Relaxed structures from a DFT study of these cases:
- a 2-atom Al cluster on bare Si(100), with buckled dimers (p(2×2))
- a single Al adatom on bare Si(100), with buckled dimers (p(2×2))
- a 3-atom Al cluster on bare Si(100), with buckled dimers (p(2×2))
- a 4-atom Al cluster on bare Si(100), with buckled dimers (p(2×2))
- a 5-atom Al cluster on bare Si(100), with buckled dimers (p(2×2))
- a 6-atom Al cluster on bare Si(100), with buckled dimers (p(2×2))

They can include metastable forms and reference structures, such as a clean host or a free molecule. Learned potentials proposed many of the starting structures, and made any amorphous part.

A slab (AlH16Si56, net moment 1 μB), relaxed in r2SCAN+rVV10 with the first 32 atoms held:
73
Lattice="10.8715 0 0 0 10.8715 0 0 0 27.7" pbc="T T F"
H 0.814 0.798 2.007
H 6.227 0.815 2
H 1.92 1.904 2.007
H 7.338 1.927 2
H 3.515 3.532 2.007
H 8.969 3.509 2
H 4.622 4.638 2.007
H 10.08 4.621 2
H 6.25 6.233 2.007
H 0.791 6.251 2
H 7.356 7.34 2.007
H 1.903 7.362 2
H 3.533 8.945 2
H 8.951 8.968 2.007
H 4.644 10.056 2
H 10.057 10.074 2.007
Si 0 0 2.928
Si 5.436 0 2.928
Si 2.718 2.718 2.928
Si 8.154 2.718 2.928
Si 0 5.436 2.928
Si 5.436 5.436 2.928
Si 2.718 8.154 2.928
Si 8.154 8.154 2.928
Si 4.077 1.359 4.287
Si 9.513 1.359 4.287
Si 1.359 4.077 4.287
Si 6.795 4.077 4.287
Si 4.077 6.795 4.287
Si 9.513 6.795 4.287
Si 1.359 9.513 4.287
Si 6.795 9.513 4.287
Si 8.143 0.015 5.643
Si 5.482 2.678 5.636
Si 10.836 2.753 5.644
Si 8.154 5.428 5.648
Si 2.705 5.453 5.641
Si 0.036 8.131 5.644
Si 5.394 8.19 5.648
Si 2.738 10.84 5.639
Si 1.353 1.357 6.892
Si 4.111 4.072 6.892
Si 6.763 6.808 6.93
Si 9.53 9.515 6.925
Si 6.81 1.336 7.092
Si 9.484 4.088 7.085
Si 1.378 6.799 7.082
Si 4.061 9.515 7.109
Si 2.804 2.64 8.162
Si 8.158 8.154 8.236
Si 0.024 0.01 8.252
Si 5.414 5.439 8.266
Si 8.118 2.742 8.501
Si 10.851 5.462 8.453
Si 2.71 8.147 8.53
Si 5.443 10.865 8.501
Si 1.477 3.978 9.527
Si 4.098 1.497 9.745
Si 9.576 1.332 9.754
Si 6.6 4.056 9.793
Si 4.195 6.764 9.794
Si 9.498 6.927 9.76
Si 6.785 9.353 9.766
Si 1.221 9.541 9.765
Si 7.435 6.105 10.485
Si 8.848 10.119 10.52
Si 2.27 0.496 10.8
Si 3.324 4.798 10.776
Si 0.601 2.204 10.853
Si 5.881 7.687 11.197
Si 10.445 8.575 11.192
Si 4.999 3.078 11.284
Al 1.576 3.955 12.301

A slab (AlH16Si56), relaxed in PBEsol with the first 32 atoms held:
73
Lattice="10.8715 0 0 0 10.8715 0 0 0 27.7" pbc="T T F"
H 0.814 0.798 2.007
H 6.227 0.815 2
H 1.92 1.904 2.007
H 7.338 1.927 2
H 3.515 3.532 2.007
H 8.969 3.509 2
H 4.622 4.638 2.007
H 10.08 4.621 2
H 6.25 6.233 2.007
H 0.791 6.251 2
H 7.356 7.34 2.007
H 1.903 7.362 2
H 3.533 8.945 2
H 8.951 8.968 2.007
H 4.644 10.056 2
H 10.057 10.074 2.007
Si 0 0 2.928
Si 5.436 0 2.928
Si 2.718 2.718 2.928
Si 8.154 2.718 2.928
Si 0 5.436 2.928
Si 5.436 5.436 2.928
Si 2.718 8.154 2.928
Si 8.154 8.154 2.928
Si 4.077 1.359 4.287
Si 9.513 1.359 4.287
Si 1.359 4.077 4.287
Si 6.795 4.077 4.287
Si 4.077 6.795 4.287
Si 9.513 6.795 4.287
Si 1.359 9.513 4.287
Si 6.795 9.513 4.287
Si 8.155 0.009 5.642
Si 5.483 2.677 5.633
Si 10.832 2.755 5.643
Si 8.152 5.43 5.643
Si 2.704 5.45 5.629
Si 0.032 8.136 5.644
Si 5.397 8.184 5.648
Si 2.736 10.842 5.631
Si 1.354 1.357 6.887
Si 4.113 4.08 6.882
Si 6.767 6.801 6.938
Si 9.53 9.511 6.946
Si 6.823 1.335 7.07
Si 9.477 4.093 7.076
Si 1.376 6.792 7.058
Si 4.054 9.518 7.088
Si 2.793 2.655 8.148
Si 8.152 8.154 8.244
Si 0.027 0.036 8.267
Si 5.41 5.43 8.261
Si 10.834 5.481 8.43
Si 8.106 2.749 8.484
Si 2.712 8.134 8.486
Si 5.46 10.855 8.455
Si 1.444 3.992 9.505
Si 9.554 1.339 9.735
Si 4.176 1.532 9.695
Si 6.588 4.051 9.785
Si 4.217 6.8 9.766
Si 9.5 6.934 9.759
Si 6.754 9.343 9.757
Si 1.188 9.453 9.752
Si 2.165 0.592 10.285
Si 7.409 6.134 10.382
Si 8.833 10.104 10.407
Si 3.344 4.805 10.63
Si 0.582 2.226 10.835
Si 5.87 7.695 11.23
Si 10.405 8.582 11.233
Si 4.958 3.11 11.296
Al 1.765 3.863 12.308

A slab (AlH16Si56, net moment 1 μB), relaxed in rev-vdW-DF2 with the first 32 atoms held:
73
Lattice="10.8715 0 0 0 10.8715 0 0 0 27.7" pbc="T T F"
H 0.814 0.798 2.007
H 6.227 0.815 2
H 1.92 1.904 2.007
H 7.338 1.927 2
H 3.515 3.532 2.007
H 8.969 3.509 2
H 4.622 4.638 2.007
H 10.08 4.621 2
H 6.25 6.233 2.007
H 0.791 6.251 2
H 7.356 7.34 2.007
H 1.903 7.362 2
H 3.533 8.945 2
H 8.951 8.968 2.007
H 4.644 10.056 2
H 10.057 10.074 2.007
Si 0 0 2.928
Si 5.436 0 2.928
Si 2.718 2.718 2.928
Si 8.154 2.718 2.928
Si 0 5.436 2.928
Si 5.436 5.436 2.928
Si 2.718 8.154 2.928
Si 8.154 8.154 2.928
Si 4.077 1.359 4.287
Si 9.513 1.359 4.287
Si 1.359 4.077 4.287
Si 6.795 4.077 4.287
Si 4.077 6.795 4.287
Si 9.513 6.795 4.287
Si 1.359 9.513 4.287
Si 6.795 9.513 4.287
Si 5.481 2.679 5.647
Si 2.705 5.453 5.65
Si 2.737 10.841 5.649
Si 8.143 0.015 5.653
Si 10.837 2.752 5.656
Si 8.153 5.429 5.657
Si 0.034 8.133 5.655
Si 5.395 8.189 5.659
Si 1.354 1.355 6.917
Si 4.11 4.074 6.912
Si 9.528 9.516 6.948
Si 6.764 6.807 6.952
Si 6.81 1.336 7.107
Si 9.484 4.09 7.099
Si 1.378 6.801 7.096
Si 4.06 9.516 7.125
Si 2.807 2.64 8.197
Si 0.021 0.013 8.288
Si 5.41 5.441 8.297
Si 8.159 8.153 8.268
Si 8.115 2.746 8.521
Si 10.848 5.467 8.473
Si 5.443 10.864 8.524
Si 2.709 8.147 8.553
Si 1.472 3.986 9.559
Si 9.567 1.338 9.791
Si 4.111 1.499 9.786
Si 6.597 4.05 9.827
Si 4.198 6.775 9.832
Si 9.506 6.929 9.801
Si 6.777 9.349 9.803
Si 1.217 9.532 9.803
Si 7.433 6.109 10.525
Si 8.845 10.118 10.566
Si 2.274 0.492 10.838
Si 3.326 4.797 10.807
Si 0.603 2.208 10.892
Si 5.867 7.701 11.279
Si 10.458 8.563 11.273
Si 5.011 3.07 11.358
Al 1.56 3.979 12.378

A slab (Al2H16Si56), relaxed in r2SCAN+rVV10 with the first 32 atoms held:
74
Lattice="10.8715 0 0 0 10.8715 0 0 0 27.7" pbc="T T F"
H 0.814 0.798 2.007
H 6.227 0.815 2
H 1.92 1.904 2.007
H 7.338 1.927 2
H 3.515 3.532 2.007
H 8.969 3.509 2
H 4.622 4.638 2.007
H 10.08 4.621 2
H 6.25 6.233 2.007
H 0.791 6.251 2
H 7.356 7.34 2.007
H 1.903 7.362 2
H 3.533 8.945 2
H 8.951 8.968 2.007
H 4.644 10.056 2
H 10.057 10.074 2.007
Si 0 0 2.928
Si 5.436 0 2.928
Si 2.718 2.718 2.928
Si 8.154 2.718 2.928
Si 0 5.436 2.928
Si 5.436 5.436 2.928
Si 2.718 8.154 2.928
Si 8.154 8.154 2.928
Si 4.077 1.359 4.287
Si 9.513 1.359 4.287
Si 1.359 4.077 4.287
Si 6.795 4.077 4.287
Si 4.077 6.795 4.287
Si 9.513 6.795 4.287
Si 1.359 9.513 4.287
Si 6.795 9.513 4.287
Si 8.161 0.005 5.645
Si 5.463 2.709 5.64
Si 10.831 2.75 5.646
Si 8.174 5.401 5.646
Si 2.699 5.472 5.644
Si 0.042 8.122 5.645
Si 5.408 8.166 5.639
Si 2.712 10.861 5.641
Si 1.312 1.357 6.929
Si 4.086 4.102 6.922
Si 6.789 6.776 6.919
Si 9.562 9.509 6.94
Si 6.832 1.38 7.041
Si 4.033 9.488 7.046
Si 9.501 4.077 7.108
Si 1.373 6.799 7.102
Si 2.658 2.775 8.183
Si 8.201 8.096 8.207
Si 5.43 0.005 8.324
Si 5.423 5.462 8.295
Si 0.013 10.866 8.318
Si 8.167 2.696 8.526
Si 10.865 5.448 8.489
Si 2.688 8.183 8.533
Si 4.007 1.449 9.511
Si 6.872 9.46 9.522
Si 1.409 4.016 9.737
Si 9.542 1.23 9.824
Si 6.689 4.085 9.792
Si 4.143 6.773 9.792
Si 9.593 6.977 9.793
Si 1.245 9.569 9.837
Si 7.557 6.149 10.503
Si 0.56 2.165 10.894
Si 3.235 4.898 10.903
Si 2.309 0.521 10.96
Si 4.873 3.145 11.012
Si 5.919 7.8 10.994
Si 8.645 10.236 10.994
Si 10.457 8.605 11.283
Al 4.48 0.928 12.065
Al 6.451 10.005 12.063

A slab (Al2H16Si56), relaxed in PBEsol with the first 32 atoms held:
74
Lattice="10.8715 0 0 0 10.8715 0 0 0 27.7" pbc="T T F"
H 0.814 0.798 2.007
H 6.227 0.815 2
H 1.92 1.904 2.007
H 7.338 1.927 2
H 3.515 3.532 2.007
H 8.969 3.509 2
H 4.622 4.638 2.007
H 10.08 4.621 2
H 6.25 6.233 2.007
H 0.791 6.251 2
H 7.356 7.34 2.007
H 1.903 7.362 2
H 3.533 8.945 2
H 8.951 8.968 2.007
H 4.644 10.056 2
H 10.057 10.074 2.007
Si 0 0 2.928
Si 5.436 0 2.928
Si 2.718 2.718 2.928
Si 8.154 2.718 2.928
Si 0 5.436 2.928
Si 5.436 5.436 2.928
Si 2.718 8.154 2.928
Si 8.154 8.154 2.928
Si 4.077 1.359 4.287
Si 9.513 1.359 4.287
Si 1.359 4.077 4.287
Si 6.795 4.077 4.287
Si 4.077 6.795 4.287
Si 9.513 6.795 4.287
Si 1.359 9.513 4.287
Si 6.795 9.513 4.287
Si 8.162 0.007 5.639
Si 5.46 2.71 5.638
Si 10.83 2.751 5.645
Si 8.176 5.398 5.641
Si 2.699 5.472 5.642
Si 0.045 8.12 5.639
Si 5.406 8.166 5.638
Si 2.711 10.864 5.64
Si 1.313 1.361 6.932
Si 4.088 4.106 6.923
Si 6.791 6.773 6.911
Si 9.568 9.515 6.926
Si 6.835 1.382 7.03
Si 4.027 9.485 7.039
Si 9.5 4.078 7.103
Si 1.373 6.798 7.096
Si 2.654 2.786 8.19
Si 8.215 8.092 8.181
Si 5.434 0.002 8.303
Si 5.428 5.462 8.295
Si 0.015 10.868 8.316
Si 8.163 2.698 8.513
Si 10.856 5.457 8.478
Si 2.679 8.184 8.523
Si 4.02 1.443 9.486
Si 6.874 9.453 9.49
Si 1.398 4.038 9.737
Si 9.527 1.227 9.805
Si 6.687 4.078 9.784
Si 4.14 6.779 9.771
Si 9.599 6.999 9.777
Si 1.228 9.552 9.832
Si 7.543 6.167 10.443
Si 0.571 2.146 10.827
Si 2.31 0.515 10.909
Si 3.239 4.906 10.884
Si 4.859 3.146 10.984
Si 5.915 7.807 10.966
Si 8.648 10.218 10.956
Si 10.45 8.602 11.305
Al 6.449 10.018 12.037
Al 4.465 0.937 12.056

A slab (Al2H16Si56), relaxed in rev-vdW-DF2 with the first 32 atoms held:
74
Lattice="10.8715 0 0 0 10.8715 0 0 0 27.7" pbc="T T F"
H 0.814 0.798 2.007
H 6.227 0.815 2
H 1.92 1.904 2.007
H 7.338 1.927 2
H 3.515 3.532 2.007
H 8.969 3.509 2
H 4.622 4.638 2.007
H 10.08 4.621 2
H 6.25 6.233 2.007
H 0.791 6.251 2
H 7.356 7.34 2.007
H 1.903 7.362 2
H 3.533 8.945 2
H 8.951 8.968 2.007
H 4.644 10.056 2
H 10.057 10.074 2.007
Si 0 0 2.928
Si 5.436 0 2.928
Si 2.718 2.718 2.928
Si 8.154 2.718 2.928
Si 0 5.436 2.928
Si 5.436 5.436 2.928
Si 2.718 8.154 2.928
Si 8.154 8.154 2.928
Si 4.077 1.359 4.287
Si 9.513 1.359 4.287
Si 1.359 4.077 4.287
Si 6.795 4.077 4.287
Si 4.077 6.795 4.287
Si 9.513 6.795 4.287
Si 1.359 9.513 4.287
Si 6.795 9.513 4.287
Si 8.16 0.007 5.653
Si 5.461 2.709 5.651
Si 10.832 2.748 5.657
Si 8.174 5.4 5.654
Si 2.7 5.472 5.654
Si 0.043 8.122 5.654
Si 5.409 8.165 5.652
Si 2.712 10.862 5.654
Si 4.085 4.104 6.945
Si 6.791 6.772 6.94
Si 1.312 1.356 6.955
Si 9.564 9.514 6.955
Si 6.83 1.378 7.058
Si 9.5 4.076 7.124
Si 1.374 6.798 7.119
Si 4.035 9.487 7.065
Si 2.659 2.777 8.22
Si 8.207 8.097 8.227
Si 5.426 5.459 8.33
Si 5.433 0.001 8.354
Si 0.015 10.863 8.353
Si 8.165 2.693 8.548
Si 10.861 5.449 8.511
Si 2.687 8.185 8.558
Si 4.011 1.444 9.55
Si 6.876 9.455 9.56
Si 1.399 4.023 9.78
Si 6.692 4.075 9.833
Si 4.139 6.775 9.826
Si 9.602 6.989 9.824
Si 9.534 1.23 9.859
Si 1.237 9.551 9.881
Si 7.564 6.145 10.552
Si 0.548 2.169 10.948
Si 2.306 0.515 10.991
Si 3.223 4.911 10.964
Si 5.916 7.799 11.043
Si 8.652 10.225 11.033
Si 4.867 3.143 11.059
Si 10.474 8.582 11.376
Al 4.47 0.925 12.146
Al 6.46 10.01 12.14

A slab (Al3H16Si56, net moment 1 μB), relaxed in r2SCAN+rVV10 with the first 32 atoms held:
75
Lattice="10.8715 0 0 0 10.8715 0 0 0 27.7" pbc="T T F"
H 0.814 0.798 2.007
H 6.227 0.815 2
H 1.92 1.904 2.007
H 7.338 1.927 2
H 3.515 3.532 2.007
H 8.969 3.509 2
H 4.622 4.638 2.007
H 10.08 4.621 2
H 6.25 6.233 2.007
H 0.791 6.251 2
H 7.356 7.34 2.007
H 1.903 7.362 2
H 3.533 8.945 2
H 8.951 8.968 2.007
H 4.644 10.056 2
H 10.057 10.074 2.007
Si 0 0 2.928
Si 5.436 0 2.928
Si 2.718 2.718 2.928
Si 8.154 2.718 2.928
Si 0 5.436 2.928
Si 5.436 5.436 2.928
Si 2.718 8.154 2.928
Si 8.154 8.154 2.928
Si 4.077 1.359 4.287
Si 9.513 1.359 4.287
Si 1.359 4.077 4.287
Si 6.795 4.077 4.287
Si 4.077 6.795 4.287
Si 9.513 6.795 4.287
Si 1.359 9.513 4.287
Si 6.795 9.513 4.287
Si 8.155 0.026 5.642
Si 5.461 2.714 5.638
Si 10.834 2.739 5.649
Si 8.175 5.403 5.646
Si 2.702 5.47 5.65
Si 0.037 8.129 5.645
Si 5.406 8.157 5.642
Si 2.718 10.851 5.638
Si 1.327 1.344 6.932
Si 4.096 4.106 6.932
Si 6.773 6.758 6.923
Si 9.554 9.531 6.923
Si 6.829 1.399 7.049
Si 4.034 9.482 7.049
Si 9.508 4.075 7.102
Si 1.365 6.796 7.102
Si 8.185 8.123 8.145
Si 2.672 2.765 8.177
Si 5.42 0.016 8.316
Si 5.458 5.415 8.328
Si 0.021 10.85 8.328
Si 8.159 2.733 8.539
Si 0.003 5.433 8.489
Si 2.703 8.149 8.539
Si 3.999 1.437 9.531
Si 6.846 9.461 9.488
Si 1.433 4.003 9.74
Si 9.421 6.887 9.675
Si 9.584 1.286 9.792
Si 4.15 6.724 9.792
Si 6.72 4.121 9.864
Si 1.316 9.588 9.863
Si 0.591 2.165 10.93
Si 3.27 4.846 10.93
Si 5.986 7.726 10.879
Si 8.581 10.321 10.878
Si 2.354 0.513 11.035
Si 4.923 3.083 11.034
Si 7.679 5.995 11.015
Si 10.313 8.629 11.013
Al 4.59 0.847 12.088
Al 6.508 9.799 12.168
Al 8.53 7.78 12.562

A slab (Al3H16Si56, net moment 1 μB), relaxed in r2SCAN+rVV10 with the first 32 atoms held:
75
Lattice="10.8715 0 0 0 10.8715 0 0 0 27.7" pbc="T T F"
H 0.814 0.798 2.007
H 6.227 0.815 2
H 1.92 1.904 2.007
H 7.338 1.927 2
H 3.515 3.532 2.007
H 8.969 3.509 2
H 4.622 4.638 2.007
H 10.08 4.621 2
H 6.25 6.233 2.007
H 0.791 6.251 2
H 7.356 7.34 2.007
H 1.903 7.362 2
H 3.533 8.945 2
H 8.951 8.968 2.007
H 4.644 10.056 2
H 10.057 10.074 2.007
Si 0 0 2.928
Si 5.436 0 2.928
Si 2.718 2.718 2.928
Si 8.154 2.718 2.928
Si 0 5.436 2.928
Si 5.436 5.436 2.928
Si 2.718 8.154 2.928
Si 8.154 8.154 2.928
Si 4.077 1.359 4.287
Si 9.513 1.359 4.287
Si 1.359 4.077 4.287
Si 6.795 4.077 4.287
Si 4.077 6.795 4.287
Si 9.513 6.795 4.287
Si 1.359 9.513 4.287
Si 6.795 9.513 4.287
Si 0.005 2.739 5.637
Si 5.439 2.689 5.64
Si 8.179 5.435 5.638
Si 2.685 5.464 5.648
Si 0.017 8.114 5.649
Si 5.404 8.194 5.645
Si 2.753 10.858 5.65
Si 8.133 10.867 5.64
Si 1.391 1.375 6.942
Si 4.033 4.052 6.922
Si 6.812 6.836 6.916
Si 9.507 9.485 6.938
Si 6.754 1.307 7.043
Si 9.559 4.11 7.035
Si 1.354 6.798 7.105
Si 4.075 9.522 7.103
Si 5.395 5.472 8.144
Si 0.071 10.807 8.198
Si 2.711 2.741 8.339
Si 8.195 2.673 8.284
Si 8.123 8.173 8.322
Si 5.405 0.009 8.547
Si 0.012 5.434 8.531
Si 2.676 8.199 8.491
Si 6.781 4.108 9.445
Si 9.607 1.27 9.526
Si 4.131 6.727 9.64
Si 3.916 1.372 9.831
Si 9.456 6.88 9.782
Si 6.868 9.493 9.845
Si 1.349 9.683 9.807
Si 1.36 3.962 9.861
Si 5.001 3.264 10.777
Si 7.593 5.862 10.831
Si 10.34 8.772 10.889
Si 0.44 2.106 11.027
Si 3.249 4.965 10.951
Si 5.885 7.606 10.966
Si 8.664 10.503 11.027
Si 2.249 0.446 11.287
Al 9.066 1.873 12.055
Al 7.104 3.749 12.073
Al 5.072 5.759 12.403

A slab (Al3H16Si56, net moment 1 μB), relaxed in r2SCAN+rVV10 with the first 32 atoms held:
75
Lattice="10.8715 0 0 0 10.8715 0 0 0 27.7" pbc="T T F"
H 0.814 0.798 2.007
H 6.227 0.815 2
H 1.92 1.904 2.007
H 7.338 1.927 2
H 3.515 3.532 2.007
H 8.969 3.509 2
H 4.622 4.638 2.007
H 10.08 4.621 2
H 6.25 6.233 2.007
H 0.791 6.251 2
H 7.356 7.34 2.007
H 1.903 7.362 2
H 3.533 8.945 2
H 8.951 8.968 2.007
H 4.644 10.056 2
H 10.057 10.074 2.007
Si 0 0 2.928
Si 5.436 0 2.928
Si 2.718 2.718 2.928
Si 8.154 2.718 2.928
Si 0 5.436 2.928
Si 5.436 5.436 2.928
Si 2.718 8.154 2.928
Si 8.154 8.154 2.928
Si 4.077 1.359 4.287
Si 9.513 1.359 4.287
Si 1.359 4.077 4.287
Si 6.795 4.077 4.287
Si 4.077 6.795 4.287
Si 9.513 6.795 4.287
Si 1.359 9.513 4.287
Si 6.795 9.513 4.287
Si 8.151 0.018 5.643
Si 5.457 2.712 5.644
Si 10.832 2.743 5.644
Si 8.175 5.401 5.644
Si 2.696 5.472 5.643
Si 0.04 8.128 5.643
Si 5.415 8.159 5.645
Si 2.72 10.854 5.645
Si 1.321 1.354 6.928
Si 4.085 4.112 6.923
Si 6.787 6.759 6.928
Si 9.551 9.518 6.923
Si 6.82 1.38 7.055
Si 9.504 4.07 7.1
Si 1.369 6.801 7.1
Si 4.052 9.491 7.055
Si 2.668 2.771 8.174
Si 8.206 8.105 8.175
Si 5.433 5.435 8.309
Si 10.87 10.87 8.308
Si 5.435 0.001 8.366
Si 8.151 2.715 8.525
Si 0 5.436 8.479
Si 2.721 8.157 8.526
Si 3.992 1.45 9.536
Si 6.883 9.429 9.538
Si 1.423 4.018 9.731
Si 9.453 6.858 9.73
Si 9.548 1.265 9.805
Si 6.7 4.11 9.805
Si 4.17 6.757 9.805
Si 1.321 9.605 9.803
Si 0.555 2.184 10.893
Si 3.249 4.887 10.908
Si 7.62 5.988 10.892
Si 10.322 8.685 10.907
Si 2.298 0.546 10.977
Si 4.893 3.134 10.985
Si 5.984 7.732 10.979
Si 8.57 10.329 10.985
Al 4.394 1.031 12.229
Al 6.472 9.829 12.23
Al 5.462 0.023 14.42

A slab (Al3H16Si56, net moment 1 μB), relaxed in PBEsol with the first 32 atoms held:
75
Lattice="10.8715 0 0 0 10.8715 0 0 0 27.7" pbc="T T F"
H 0.814 0.798 2.007
H 6.227 0.815 2
H 1.92 1.904 2.007
H 7.338 1.927 2
H 3.515 3.532 2.007
H 8.969 3.509 2
H 4.622 4.638 2.007
H 10.08 4.621 2
H 6.25 6.233 2.007
H 0.791 6.251 2
H 7.356 7.34 2.007
H 1.903 7.362 2
H 3.533 8.945 2
H 8.951 8.968 2.007
H 4.644 10.056 2
H 10.057 10.074 2.007
Si 0 0 2.928
Si 5.436 0 2.928
Si 2.718 2.718 2.928
Si 8.154 2.718 2.928
Si 0 5.436 2.928
Si 5.436 5.436 2.928
Si 2.718 8.154 2.928
Si 8.154 8.154 2.928
Si 4.077 1.359 4.287
Si 9.513 1.359 4.287
Si 1.359 4.077 4.287
Si 6.795 4.077 4.287
Si 4.077 6.795 4.287
Si 9.513 6.795 4.287
Si 1.359 9.513 4.287
Si 6.795 9.513 4.287
Si 8.155 0.026 5.638
Si 5.46 2.716 5.634
Si 10.832 2.74 5.646
Si 8.178 5.402 5.641
Si 2.7 5.472 5.646
Si 0.038 8.126 5.642
Si 5.407 8.156 5.638
Si 2.716 10.852 5.634
Si 1.323 1.343 6.927
Si 4.096 4.11 6.927
Si 6.77 6.752 6.916
Si 9.56 9.535 6.917
Si 6.835 1.405 7.037
Si 4.028 9.476 7.036
Si 9.51 4.076 7.095
Si 1.363 6.794 7.095
Si 8.194 8.114 8.126
Si 2.663 2.773 8.166
Si 5.414 0.022 8.285
Si 5.459 5.414 8.329
Si 0.023 10.849 8.331
Si 8.161 2.737 8.527
Si 0.007 5.429 8.479
Si 2.699 8.148 8.525
Si 6.838 9.466 9.447
Si 3.999 1.436 9.502
Si 1.431 4 9.733
Si 9.426 6.882 9.664
Si 9.59 1.302 9.784
Si 4.133 6.718 9.781
Si 6.718 4.113 9.851
Si 1.329 9.594 9.851
Si 5.987 7.725 10.829
Si 8.582 10.317 10.827
Si 0.591 2.167 10.934
Si 3.271 4.84 10.921
Si 2.352 0.527 11.005
Si 4.912 3.085 10.998
Si 7.673 5.993 10.994
Si 10.319 8.637 10.984
Al 4.583 0.851 12.069
Al 6.5 9.809 12.123
Al 8.492 7.821 12.493

A slab (Al3H16Si56, net moment 1 μB), relaxed in rev-vdW-DF2 with the first 32 atoms held:
75
Lattice="10.8715 0 0 0 10.8715 0 0 0 27.7" pbc="T T F"
H 0.814 0.798 2.007
H 6.227 0.815 2
H 1.92 1.904 2.007
H 7.338 1.927 2
H 3.515 3.532 2.007
H 8.969 3.509 2
H 4.622 4.638 2.007
H 10.08 4.621 2
H 6.25 6.233 2.007
H 0.791 6.251 2
H 7.356 7.34 2.007
H 1.903 7.362 2
H 3.533 8.945 2
H 8.951 8.968 2.007
H 4.644 10.056 2
H 10.057 10.074 2.007
Si 0 0 2.928
Si 5.436 0 2.928
Si 2.718 2.718 2.928
Si 8.154 2.718 2.928
Si 0 5.436 2.928
Si 5.436 5.436 2.928
Si 2.718 8.154 2.928
Si 8.154 8.154 2.928
Si 4.077 1.359 4.287
Si 9.513 1.359 4.287
Si 1.359 4.077 4.287
Si 6.795 4.077 4.287
Si 4.077 6.795 4.287
Si 9.513 6.795 4.287
Si 1.359 9.513 4.287
Si 6.795 9.513 4.287
Si 5.46 2.715 5.649
Si 2.717 10.852 5.649
Si 8.155 0.025 5.652
Si 10.834 2.737 5.659
Si 8.177 5.402 5.655
Si 2.703 5.47 5.658
Si 0.038 8.127 5.655
Si 5.407 8.157 5.652
Si 6.771 6.752 6.942
Si 9.559 9.535 6.943
Si 1.327 1.346 6.953
Si 4.094 4.106 6.952
Si 6.83 1.399 7.065
Si 9.51 4.075 7.117
Si 1.365 6.794 7.117
Si 4.034 9.482 7.064
Si 2.669 2.768 8.209
Si 8.192 8.116 8.167
Si 5.416 0.02 8.34
Si 5.457 5.412 8.363
Si 0.025 10.85 8.364
Si 0.011 5.425 8.512
Si 8.16 2.732 8.561
Si 2.704 8.148 8.559
Si 6.843 9.459 9.511
Si 3.998 1.438 9.567
Si 9.431 6.878 9.707
Si 9.591 1.303 9.834
Si 1.433 3.998 9.786
Si 4.134 6.718 9.83
Si 6.719 4.11 9.9
Si 1.329 9.59 9.899
Si 5.979 7.729 10.907
Si 8.579 10.324 10.9
Si 0.572 2.187 11.026
Si 3.25 4.862 11.016
Si 2.348 0.523 11.075
Si 4.915 3.088 11.074
Si 7.685 5.988 11.055
Si 10.324 8.623 11.052
Al 4.584 0.852 12.17
Al 6.505 9.801 12.226
Al 8.537 7.776 12.629

A slab (Al3H16Si56), relaxed in PBEsol with the first 32 atoms held:
75
Lattice="10.8715 0 0 0 10.8715 0 0 0 27.7" pbc="T T F"
H 0.814 0.798 2.007
H 6.227 0.815 2
H 1.92 1.904 2.007
H 7.338 1.927 2
H 3.515 3.532 2.007
H 8.969 3.509 2
H 4.622 4.638 2.007
H 10.08 4.621 2
H 6.25 6.233 2.007
H 0.791 6.251 2
H 7.356 7.34 2.007
H 1.903 7.362 2
H 3.533 8.945 2
H 8.951 8.968 2.007
H 4.644 10.056 2
H 10.057 10.074 2.007
Si 0 0 2.928
Si 5.436 0 2.928
Si 2.718 2.718 2.928
Si 8.154 2.718 2.928
Si 0 5.436 2.928
Si 5.436 5.436 2.928
Si 2.718 8.154 2.928
Si 8.154 8.154 2.928
Si 4.077 1.359 4.287
Si 9.513 1.359 4.287
Si 1.359 4.077 4.287
Si 6.795 4.077 4.287
Si 4.077 6.795 4.287
Si 9.513 6.795 4.287
Si 1.359 9.513 4.287
Si 6.795 9.513 4.287
Si 8.152 0.016 5.64
Si 5.455 2.713 5.64
Si 10.831 2.747 5.639
Si 8.177 5.402 5.639
Si 2.693 5.472 5.639
Si 0.04 8.127 5.639
Si 5.416 8.161 5.64
Si 2.718 10.858 5.641
Si 1.318 1.357 6.923
Si 4.084 4.113 6.921
Si 6.785 6.76 6.921
Si 9.553 9.518 6.921
Si 6.819 1.382 7.041
Si 4.05 9.492 7.042
Si 9.502 4.072 7.089
Si 1.368 6.803 7.089
Si 2.659 2.777 8.172
Si 8.209 8.1 8.169
Si -0.001 0.002 8.302
Si 5.434 0.002 8.346
Si 5.433 5.438 8.299
Si 8.147 2.718 8.502
Si -0.001 5.437 8.459
Si 2.721 8.156 8.502
Si 3.993 1.443 9.513
Si 6.876 9.434 9.511
Si 1.416 4.035 9.723
Si 9.457 6.845 9.72
Si 9.531 1.269 9.776
Si 6.698 4.103 9.777
Si 4.165 6.767 9.777
Si 1.336 9.605 9.777
Si 0.558 2.171 10.819
Si 7.602 5.991 10.84
Si 10.312 8.704 10.829
Si 2.289 0.55 10.937
Si 4.877 3.156 10.932
Si 3.255 4.896 10.868
Si 5.981 7.727 10.929
Si 8.579 10.325 10.938
Al 4.393 1.051 12.199
Al 6.474 9.828 12.201
Al 5.435 0.007 14.367
